Relaxed crystal structures

CrB2 (R-3m), relaxed in r2SCAN:
{"group": "R-3m", "cell": {"a": 2.905, "c": 19.1}, "sites": [["Cr", "6c", 0, 0, 0.074], ["B", "6c", 0, 0, 0.1832], ["B", "6c", 0, 0, 0.3331]]}

CrB (I41/amd), relaxed in PBEsol:
{"group": "I4_1/amd", "origin": 2, "cell": {"a": 2.893, "c": 15.537}, "sites": [["Cr", "8e", 0, 0.25, 0.1775], ["B", "8e", 0, 0.25, 0.0328]]}

CrB3 (R-3m), relaxed in r2SCAN:
{"group": "R-3m", "cell": {"a": 2.913, "c": 24.068}, "sites": [["Cr", "6c", 0, 0, 0.0584], ["B", "6c", 0, 0, 0.1469], ["B", "6c", 0, 0, 0.2174], ["B", "6c", 0, 0, 0.3325]]}

Cr2B5 (P-3m1), relaxed in r2SCAN:
{"group": "P-3m1", "cell": {"a": 2.909, "c": 14.408}, "sites": [["Cr", "2d", "1/3", "2/3", 0.123], ["Cr", "2d", "1/3", "2/3", 0.3191], ["B", "2d", "1/3", "2/3", 0.9781], ["B", "2c", 0, 0, 0.2199], ["B", "2d", "1/3", "2/3", 0.78], ["B", "2d", "1/3", "2/3", 0.4672], ["B", "2d", "1/3", "2/3", 0.5848]]}
